Relaxed surfaces of GaAsSe (Pnma)

Miller indices refer to the conventional cell with roughly a = 14.0 Å, b = 3.7 Å, c = 6.2 Å. A slab's termination, or an adsorbate's site, needn't be the most stable one. Unless it was free, the lattice is the bulk crystal's, which may come from another functional.

A (102) slab (16 As, 16 Ga and 16 Se atoms), relaxed in r2SCAN with the first 16 atoms held:
48
Lattice="3.71 0 0 0 27.5638 0 0 0 26.8588" pbc="T T F"
Ga 2.783 6.831 12.184
As 2.783 9.258 12.412
As 2.783 16.145 12.395
Ga 0.928 19.173 12.519
Se 2.783 20.736 12.804
Se 2.783 0.123 13.062
Se 0.928 5.555 13.13
Se 0.928 12.506 13.388
Ga 2.783 14.069 13.673
As 0.928 17.097 13.797
As 0.928 23.984 13.78
Ga 0.928 26.411 14.008
Ga 2.783 21.323 15.23
As 2.783 3.073 15.442
As 2.783 23.75 15.458
Ga 0.928 6.101 15.566
Se 2.783 26.222 6.514
Ga 0.928 25.026 7.555
As 0.928 22.599 7.768
Ga 2.783 27.347 8.786
As 2.783 2.216 8.862
As 2.783 22.924 9.427
Se 0.928 26.128 9.804
Se 2.783 5.895 9.862
Se 2.783 13.126 9.915
Se 0.928 19.081 9.987
Ga 2.783 20.636 10.168
As 0.928 2.133 10.554
Ga 0.928 4.551 10.669
As 0.928 9.524 10.753
Ga 0.928 12.003 10.823
Ga 2.783 0.733 15.684
Se 2.783 7.618 15.713
Se 0.928 20.007 15.988
Se 2.783 14.407 16.198
Se 0.928 26.952 16.458
As 0.928 3.964 16.857
As 0.928 10.632 16.869
Ga 0.928 13.023 17.078
As 2.783 17.795 18.122
Ga 2.783 7.947 18.344
As 2.783 10.402 18.533
Ga 0.928 20.728 18.572
Ga 2.783 15.462 18.683
Se 2.783 22.146 18.824
Se 0.928 6.761 19.167
Se 0.928 14.06 19.406
As 0.928 18.498 19.634

A (001) slab (8 As, 8 Ga and 8 Se atoms), relaxed in r2SCAN with the first 12 atoms held:
24
Lattice="3.71 0 0 0 13.4223 0 0 0 24.9035" pbc="T T F"
As 2.783 13.118 10.098
Se 0.928 9.348 10.238
Ga 0.928 2.617 10.906
Ga 2.783 10.806 10.87
Se 2.783 4.074 11.537
As 0.928 0.304 11.678
As 0.928 7.015 13.225
Se 2.783 10.785 13.366
Ga 2.783 4.095 14.033
Ga 0.928 9.328 13.998
Se 0.928 2.637 14.665
As 2.783 6.407 14.806
Se 2.783 10.889 7.011
As 0.928 7.169 7.06
Ga 0.928 9.595 7.629
Se 0.928 2.91 8.401
Ga 2.783 4.463 8.663
As 2.783 6.847 8.699
As 2.783 0.136 16.204
Ga 2.783 11.174 16.24
Se 0.928 9.622 16.503
Ga 0.928 2.884 17.274
As 0.928 0.458 17.844
Se 2.783 4.177 17.893

A (101) slab (8 As, 8 Ga and 8 Se atoms), relaxed in r2SCAN with the first 12 atoms held:
24
Lattice="3.71 0 0 0 14.8083 0 0 0 24.2289" pbc="T T F"
As 0.928 4.573 9.867
As 2.783 11.426 10.124
Ga 2.783 1.584 10.369
Ga 2.783 9.003 10.401
Se 0.928 14.805 10.412
Se 0.928 7.95 11.589
Se 2.783 2.62 12.64
Ga 0.928 1.566 13.828
Se 2.783 10.573 13.817
Ga 0.928 8.985 13.86
As 0.928 13.952 14.105
As 2.783 5.996 14.362
Se 2.783 14.759 6.904
Se 2.783 7.982 8.034
Ga 0.928 13.829 8.013
As 0.928 11.384 8.448
As 2.783 3.373 8.665
Ga 0.928 6.595 8.653
Ga 2.783 3.974 15.576
As 0.928 7.197 15.564
As 2.783 13.993 15.781
Se 0.928 2.588 16.195
Ga 2.783 11.548 16.216
Se 0.928 10.618 17.325
